Relaxed crystal structures

Ca4NCl5 (C2/m), relaxed in r2SCAN:
{"group": "C2/m", "cell": {"a": 16.838, "b": 3.856, "c": 7.619, "beta": 104.7}, "sites": [["Ca", "4i", 0.1501, 0, 0.0918], ["Ca", "4i", 0.4995, 0, 0.2212], ["N", "2a", 0, 0, 0], ["Cl", "2c", 0, 0, 0.5], ["Cl", "4i", 0.3301, 0, 0.1524], ["Cl", "4i", 0.3346, 0, 0.6589]]}

CaTiO3 (R3c), relaxed in PBEsol:
{"group": "R3c", "cell": {"a": 5.399, "c": 13.324}, "sites": [["Ca", "6a", 0, 0, 0], ["Ti", "6a", 0, 0, 0.2402], ["O", "18b", 0.4303, 0.0041, 0.9768]]}

Ca4ZrTi3O12 (R3), relaxed in r2SCAN:
{"group": "R3", "cell": {"a": 5.484, "c": 27.255}, "sites": [["Ca", "3a", 0, 0, 0.999], ["Ca", "3a", 0, 0, 0.2554], ["Ca", "3a", 0, 0, 0.51], ["Ca", "3a", 0, 0, 0.7546], ["Zr", "3a", 0, 0, 0.1223], ["Ti", "3a", 0, 0, 0.3721], ["Ti", "3a", 0, 0, 0.6245], ["Ti", "3a", 0, 0, 0.8744], ["O", "9b", 0.5761, 0.9815, 0.4934], ["O", "9b", 0.5708, 0.9966, 0.991], ["O", "9b", 0.0008, 0.4273, 0.2434], ["O", "9b", -0.0022, 0.4173, 0.7389]]}

Ca5MgTi6O18 (P3), relaxed in r2SCAN:
{"group": "P3", "cell": {"a": 5.368, "c": 13.477}, "sites": [["Mg", "1a", 0, 0, 0.025], ["Ca", "1a", 0, 0, 0.5052], ["Ca", "1c", "2/3", "1/3", 0.3368], ["Ca", "1c", "2/3", "1/3", 0.8349], ["Ca", "1b", "1/3", "2/3", 0.6699], ["Ca", "1b", "1/3", "2/3", 0.1671], ["Ti", "1a", 0, 0, 0.2421], ["Ti", "1a", 0, 0, 0.7453], ["Ti", "1c", "2/3", "1/3", 0.5764], ["Ti", "1c", "2/3", "1/3", 0.0705], ["Ti", "1b", "1/3", "2/3", 0.9097], ["Ti", "1b", "1/3", "2/3", 0.4086], ["O", "3d", 0.3838, -0.0001, 0.9775], ["O", "3d", 0.097, 0.3377, 0.3091], ["O", "3d", 0.7654, 0.6708, 0.6445], ["O", "3d", 0.996, 0.5691, 0.4768], ["O", "3d", 0.657, 0.9039, 0.8097], ["O", "3d", 0.3271, 0.2365, 0.1403]]}

Ca5ZnTi6O18 (P3), relaxed in r2SCAN:
{"group": "P3", "cell": {"a": 5.367, "c": 13.437}, "sites": [["Zn", "1a", 0, 0, 0.032], ["Ca", "1a", 0, 0, 0.5205], ["Ca", "1c", "2/3", "1/3", 0.3523], ["Ca", "1c", "2/3", "1/3", 0.8504], ["Ca", "1b", "1/3", "2/3", 0.685], ["Ca", "1b", "1/3", "2/3", 0.184], ["Ti", "1a", 0, 0, 0.2578], ["Ti", "1a", 0, 0, 0.7616], ["Ti", "1c", "2/3", "1/3", 0.5928], ["Ti", "1c", "2/3", "1/3", 0.0894], ["Ti", "1b", "1/3", "2/3", 0.9254], ["Ti", "1b", "1/3", "2/3", 0.425], ["O", "3d", 0.3781, -0.0008, 0.9947], ["O", "3d", 0.0975, 0.3372, 0.3269], ["O", "3d", 0.7659, 0.6708, 0.6621], ["O", "3d", 0.9961, 0.5686, 0.4945], ["O", "3d", 0.6562, 0.9036, 0.8269], ["O", "3d", 0.3313, 0.2388, 0.1598]]}

Ca7ZnTi8O24 (R3), relaxed in r2SCAN:
{"group": "R3", "cell": {"a": 10.774, "c": 13.39}, "sites": [["Zn", "3a", 0, 0, 0.015], ["Ca", "9b", 0.5, 0.0024, -0.0083], ["Ca", "3a", 0, 0, 0.4938], ["Ca", "9b", 0.4975, -0.0025, 0.4932], ["Ti", "3a", 0, 0, 0.2359], ["Ti", "9b", 0.5021, 0.0076, 0.2345], ["Ti", "3a", 0, 0, 0.733], ["Ti", "9b", 0.4986, -0.0017, 0.7348], ["O", "9b", 0.8097, 1.0018, 0.9731], ["O", "9b", 0.2852, 0.9945, 0.9687], ["O", "9b", 0.786, 0.5027, 0.969], ["O", "9b", 0.2869, 0.496, 0.9721], ["O", "9b", -0.0002, 0.2166, 0.471], ["O", "9b", 0.504, 0.2139, 0.4728], ["O", "9b", 0.0004, 0.711, 0.4721], ["O", "9b", 0.5049, 0.7174, 0.4647]]}

Ca7MgTi8O24 (R3), relaxed in r2SCAN:
{"group": "R3", "cell": {"a": 5.382, "c": 53.802}, "sites": [["Mg", "3a", 0, 0, 0.0062], ["Ca", "3a", 0, 0, 0.1258], ["Ca", "3a", 0, 0, 0.2508], ["Ca", "3a", 0, 0, 0.3749], ["Ca", "3a", 0, 0, 0.501], ["Ca", "3a", 0, 0, 0.6252], ["Ca", "3a", 0, 0, 0.7506], ["Ca", "3a", 0, 0, 0.8763], ["Ti", "3a", 0, 0, 0.0605], ["Ti", "3a", 0, 0, 0.1857], ["Ti", "3a", 0, 0, 0.3108], ["Ti", "3a", 0, 0, 0.4354], ["Ti", "3a", 0, 0, 0.561], ["Ti", "3a", 0, 0, 0.6843], ["Ti", "3a", 0, 0, 0.8106], ["Ti", "3a", 0, 0, 0.9365], ["O", "9b", 0.4321, 0.0039, 0.2448], ["O", "9b", 0.4312, 0.0041, 0.4943], ["O", "9b", 0.4305, 0.004, 0.744], ["O", "9b", 0.3843, -0.0004, 0.9946], ["O", "9b", 0.996, 0.5689, 0.1192], ["O", "9b", 0.994, 0.5697, 0.3686], ["O", "9b", 0.9905, 0.5705, 0.6193], ["O", "9b", 0.9962, 0.5689, 0.8695]]}

Ca5MgTi6O18 (Pmc21), relaxed in r2SCAN:
{"group": "Pmc2_1", "cell": {"a": 22.767, "b": 5.313, "c": 5.443}, "sites": [["Mg", "2a", 0, 0.7575, 0.06], ["Ca", "4c", 0.1645, 0.763, 0.9783], ["Ca", "4c", 0.3323, 0.7415, 0.072], ["Ca", "2b", 0.5, 0.7593, 0.9861], ["Ti", "4c", 0.0804, 0.7458, 0.5126], ["Ti", "4c", 0.2478, 0.7477, 0.5229], ["Ti", "4c", 0.416, 0.7499, 0.5295], ["O", "2a", 0, 0.8649, 0.4868], ["O", "4c", 0.1637, 0.6683, 0.5532], ["O", "4c", 0.332, 0.8253, 0.5114], ["O", "2b", 0.5, 0.6746, 0.5487], ["O", "4c", 0.0631, 0.4374, 0.3543], ["O", "4c", 0.2617, 0.4573, 0.3232], ["O", "4c", 0.4027, 0.4573, 0.3214], ["O", "4c", 0.0966, 0.053, 0.7389], ["O", "4c", 0.2344, 0.043, 0.7404], ["O", "4c", 0.4293, 0.043, 0.7378]]}

Ca5MgTi6O18 (P3), relaxed in r2SCAN:
{"group": "P3", "cell": {"a": 5.25, "c": 14.785}, "sites": [["Mg", "1a", 0, 0, 0.362], ["Ca", "1a", 0, 0, 0.6323], ["Ca", "1c", "2/3", "1/3", 0.698], ["Ca", "1c", "2/3", "1/3", 0.9765], ["Ca", "1b", "1/3", "2/3", 0.0341], ["Ca", "1b", "1/3", "2/3", 0.3095], ["Ti", "1a", 0, 0, 0.1591], ["Ti", "1a", 0, 0, 0.8518], ["Ti", "1c", "2/3", "1/3", 0.4792], ["Ti", "1c", "2/3", "1/3", 0.1941], ["Ti", "1b", "1/3", "2/3", 0.8186], ["Ti", "1b", "1/3", "2/3", 0.5179], ["O", "3d", 0.319, 0.0638, 0.254], ["O", "3d", 0.9884, 0.3953, 0.5748], ["O", "3d", 0.6569, 0.7202, 0.9118], ["O", "3d", 0.6773, 0.942, 0.7592], ["O", "3d", 0.3446, 0.2826, 0.1008], ["O", "3d", 0.0081, 0.6494, 0.4261]]}
